Relaxed point defects in AlSbO4 (I41md)

Each is one defect in a periodic cell, named by the atoms that it adds and removes. Nearby atoms may have rearranged, and its site needn't be the most stable one. Unless it was free, the lattice is the bulk crystal's, which may come from another functional.

One interstitial H atom (Al42HO168Sb42, charge +1), loosely relaxed in r2SCAN:
253
Lattice="-12.8363 0 5.9517 -6.4181 -12.8363 0 3.2091 3.2091 14.8793" pbc="T T T"
O -5.205 -6.424 1.535
O -1.207 -0.02 1.518
Al -6.413 -9.548 1.602
Sb -3.214 -6.425 1.623
O -4.484 -3.207 1.613
O -1.933 -3.218 1.611
Sb -3.209 -0.013 1.627
O -6.431 -10.841 3.018
Al -9.626 -9.628 3.035
O -6.419 -8.389 3.049
O -6.42 -4.42 3.023
Al -3.209 -3.217 3.028
O -6.415 -1.984 3.025
O -9.611 -11.563 3.095
O -9.626 -7.695 3.095
Sb -6.421 -6.398 3.116
O -3.215 -5.149 3.099
O -3.204 -1.28 3.104
Sb -6.417 -0.001 3.112
Sb 0.005 -0.004 3.109
O -10.85 -9.634 4.513
O -8.407 -9.627 4.513
O -4.438 -9.635 4.515
Al -9.63 -6.425 4.517
Al -3.215 -6.425 4.513
O -10.85 -3.218 4.514
O -8.406 -3.208 4.514
O -4.431 -3.209 4.511
O -1.988 -3.212 4.51
Al -9.616 -0.006 4.517
Al -3.205 -0.002 4.518
Sb -12.837 -9.638 4.598
Sb -6.422 -9.633 4.615
O -11.566 -6.43 4.586
O -7.697 -6.416 4.591
O -5.147 -6.414 4.592
Sb -6.417 -3.204 4.603
O -7.69 -0.001 4.593
O -5.138 0.004 4.587
O -1.271 0 4.585
O -16.05 -11.618 6.003
O -9.624 -11.616 6
O -16.063 -7.651 5.999
O -9.63 -7.644 6.001
O -3.217 -7.643 5.998
Al -12.841 -6.44 6.003
Al -6.423 -6.418 6.006
O -9.632 -5.205 6.001
O -3.212 -5.199 5.996
O -9.632 -1.227 6.001
O -3.207 -1.222 6
Al -12.786 -0.193 6.003
Al -6.412 -0.003 6.004
Al 0.001 -0.004 6.007
O -12.846 -10.907 6.08
O -6.422 -10.908 6.087
Sb -16.035 -9.632 6.091
Sb -9.63 -9.63 6.091
O -12.848 -8.366 6.078
O -6.421 -8.353 6.084
O -12.84 -4.517 6.077
O -6.422 -4.484 6.077
Sb -9.625 -3.22 6.089
Sb -3.209 -3.211 6.085
O -12.823 -2.004 6.082
O -6.418 -1.932 6.08
O -17.348 -9.658 7.546
Al -12.837 -9.635 7.496
Al -6.42 -9.629 7.5
O -14.064 -6.433 7.489
O -11.621 -6.431 7.49
O -7.643 -6.42 7.491
O -5.204 -6.419 7.49
Al -12.833 -3.252 7.5
Al -6.417 -3.21 7.491
O -11.613 -0.002 7.473
O -7.634 -0.002 7.49
O -5.194 0.001 7.49
O -1.219 -0.002 7.491
O -14.78 -9.633 7.576
O -10.905 -9.631 7.567
O -8.353 -9.627 7.569
O -4.487 -9.632 7.568
Sb -9.632 -6.424 7.577
Sb -3.217 -6.419 7.568
O -10.903 -3.223 7.566
O -8.351 -3.211 7.568
O -4.486 -3.208 7.563
O -1.935 -3.208 7.565
Sb -9.614 -0.009 7.575
Sb -3.206 -0.001 7.575
O -16.055 -11.567 9.049
O -12.839 -10.853 8.979
O -6.416 -10.849 8.985
Al -16.056 -9.637 8.986
Al -9.629 -9.627 8.982
O -12.842 -8.415 8.978
O -6.416 -8.408 8.984
O -16.065 -7.706 9.048
O -3.215 -7.698 9.049
O -3.213 -5.142 9.046
O -12.84 -4.443 8.983
O -6.419 -4.432 8.979
Al -9.628 -3.216 8.98
Al -3.212 -3.206 8.973
O -12.834 -1.995 8.968
O -6.42 -1.99 8.978
O -9.63 -7.697 9.057
Sb -12.84 -6.431 9.065
Sb -6.423 -6.419 9.063
O -9.63 -5.147 9.054
O -9.632 -1.28 9.054
O -3.21 -1.273 9.057
Sb -6.412 -0.003 9.066
Sb 0.001 -0.004 9.064
O -3.207 1.279 9.052
Al -3.217 -6.422 10.444
O -14.829 -9.633 10.467
O -10.848 -9.628 10.469
O -8.404 -9.622 10.472
O -4.426 -9.626 10.476
O -14.12 -6.428 10.538
O -11.565 -6.424 10.544
Al -9.632 -6.419 10.466
O -7.697 -6.424 10.545
O -5.144 -6.419 10.544
O -10.85 -3.212 10.465
O -8.409 -3.212 10.466
O -4.433 -3.199 10.462
O -1.992 -3.2 10.462
O -11.561 0.003 10.539
Al -9.625 -0.003 10.468
O -7.693 -0.002 10.54
O -5.14 0.003 10.546
Al -3.207 0.011 10.464
O -1.274 0 10.544
Sb -12.839 -9.632 10.554
Sb -6.419 -9.628 10.555
Sb -12.837 -3.212 10.551
Sb -6.423 -3.211 10.551
Al -6.423 -6.42 11.947
O -3.211 -5.168 11.908
O -12.837 -10.904 12.033
Sb -16.046 -9.631 12.042
Sb -9.626 -9.621 12.042
O -12.84 -8.354 12.031
O -6.398 -8.353 12.042
O -9.629 -7.636 11.955
O -3.223 -7.63 11.969
Al -12.845 -6.421 11.953
O -9.63 -5.198 11.953
O -12.841 -4.488 12.03
O -6.417 -4.487 12.033
Sb -9.631 -3.208 12.039
Sb -3.214 -3.171 12.028
O -12.836 -1.935 12.028
O -6.415 -1.932 12.029
O -0.004 -1.94 12.032
O -9.629 -1.222 11.953
O -3.209 -1.2 11.955
Al -6.419 0.002 11.955
Al 0.001 -0.005 11.954
O -9.629 1.218 11.953
O -3.203 1.23 11.956
O 0.006 1.931 12.035
Al -12.839 -9.627 13.443
Al -6.417 -9.636 13.441
O -14.065 -6.423 13.439
O -11.627 -6.42 13.442
O -7.646 -6.424 13.437
Al -12.84 -3.211 13.442
Al -6.424 -3.199 13.437
O -11.615 -0.002 13.443
O -7.639 -0.001 13.442
O -5.196 0.003 13.443
O -1.22 0.001 13.442
O 1.225 -0.008 13.443
O -4.463 -9.659 13.543
O -14.771 -9.629 13.521
O -10.902 -9.624 13.521
O -8.343 -9.611 13.526
Sb -9.647 -6.416 13.524
O -5.195 -6.407 13.456
Sb -3.219 -6.332 13.464
O -10.906 -3.215 13.518
O -8.354 -3.21 13.517
O -4.483 -3.221 13.515
O -1.944 -3.221 13.513
Sb -9.628 -0.001 13.527
Sb -3.211 0.018 13.531
Al -16.047 -9.63 14.93
Al -9.629 -9.621 14.931
O -12.84 -8.408 14.932
O -6.314 -8.381 14.937
O -12.844 -4.434 14.93
O -6.424 -4.415 14.927
Al -9.631 -3.209 14.929
Al -3.211 -3.189 14.93
O -12.835 -1.992 14.931
O -6.415 -1.985 14.928
O -0.006 -1.999 14.926
O -6.419 1.991 14.932
O 0 1.99 14.928
O -9.625 -7.69 15.004
O -3.369 -7.726 15.007
Sb -12.851 -6.421 15.014
Sb -6.468 -6.378 15.018
O -3.202 -5.155 15.009
O -9.624 -5.146 15.007
O -9.628 -1.278 15.005
O -3.209 -1.265 15.003
Sb -6.42 0.004 15.015
Sb -0.002 -0.01 15.013
O -9.626 1.276 15.009
O -3.205 1.286 15.011
H -4.343 -7.903 15.061
O -14.827 -9.622 16.426
O -10.846 -9.625 16.419
O -8.399 -9.612 16.411
Al -9.646 -6.422 16.419
O -10.853 -3.222 16.416
O -8.408 -3.218 16.416
O -4.431 -3.216 16.414
Al -9.627 -0.002 16.414
Al -3.21 0.008 16.419
Sb -12.835 -9.628 16.505
O -14.126 -6.428 16.497
O -11.572 -6.423 16.49
O -7.706 -6.424 16.507
O -5.142 -6.41 16.473
Sb -12.841 -3.215 16.502
Sb -6.422 -3.194 16.507
O -11.559 -0.003 16.497
O -7.694 -0.003 16.496
O -5.143 0.002 16.494
O -9.634 -7.643 17.903
Al -12.847 -6.428 17.901
O -9.637 -5.211 17.905
O -9.629 -1.242 17.888
Al -6.417 0.002 17.908
O -9.622 1.208 17.918
Sb -16.043 -9.637 17.995
O -12.845 -8.356 17.988
O -12.856 -4.497 17.984
Sb -9.633 -3.23 17.986
O -6.419 -1.931 17.989
O -6.42 1.933 17.984
O -14.091 -6.458 19.414
O -11.631 -6.424 19.388
Al -12.841 -3.217 19.392
O -14.767 -9.633 19.486
O -10.908 -3.223 19.467
Sb -9.625 -0.054 19.465
